Relaxed crystal structures

CsAu3O2 (P-3m1), relaxed in r2SCAN+rVV10:
{"group": "P-3m1", "cell": {"a": 6.057, "c": 4.474}, "sites": [["Cs", "1b", 0, 0, 0.5], ["Au", "3e", 0.5, 0, 0], ["O", "2d", "1/3", "2/3", 0.2289]]}

CsAu2As (P4/nmm), relaxed in r2SCAN+rVV10:
{"group": "P4/nmm", "origin": 2, "cell": {"a": 6.115, "c": 6.358}, "sites": [["Cs", "2b", 0.75, 0.25, 0.5], ["Au", "4d", 0, 0, 0], ["As", "2c", 0.25, 0.25, 0.201]]}

AuCN (P6mm), relaxed in r2SCAN+rVV10:
{"group": "P6mm", "cell": {"a": 3.325, "c": 5.073}, "sites": [["Au", "1a", 0, 0, 0], ["C", "1a", 0, 0, 0.3804], ["N", "1a", 0, 0, 0.6082]]}

CsAu(CN)2 (R-3m), relaxed in r2SCAN+rVV10:
{"group": "R-3m", "cell": {"a": 5.759, "c": 29.593}, "sites": [["Cs", "6c", 0, 0, 0.1141], ["N", "6c", 0, 0, 0.2216], ["C", "6c", 0, 0, 0.2608], ["Au", "6c", 0, 0, 0.3276], ["C", "6c", 0, 0, 0.3943], ["N", "6c", 0, 0, 0.4336]]}

CsAuCl2 (R-3m), no spin, relaxed in r2SCAN+rVV10:
{"group": "R-3m", "cell": {"a": 6.057, "c": 25.007}, "sites": [["Cs", "6c", 0, 0, 0.089], ["Cl", "6c", 0, 0, 0.224], ["Au", "6c", 0, 0, 0.3158], ["Cl", "6c", 0, 0, 0.4066]]}

CsAuCl2 (R-3m), relaxed in r2SCAN+rVV10:
{"group": "R-3m", "cell": {"a": 6.057, "c": 25.008}, "sites": [["Cs", "6c", 0, 0, 0.089], ["Cl", "6c", 0, 0, 0.224], ["Au", "6c", 0, 0, 0.3158], ["Cl", "6c", 0, 0, 0.4066]]}

CsAuF3 (I4/mmm), relaxed in r2SCAN:
{"group": "I4/mmm", "cell": {"a": 6.603, "c": 9.428}, "sites": [["Cs", "4d", 0, 0.5, 0.25], ["Au", "2a", 0, 0, 0], ["Au", "2b", 0, 0, 0.5], ["F", "8h", 0.2104, 0.2104, 0], ["F", "4e", 0, 0, 0.2881]]}
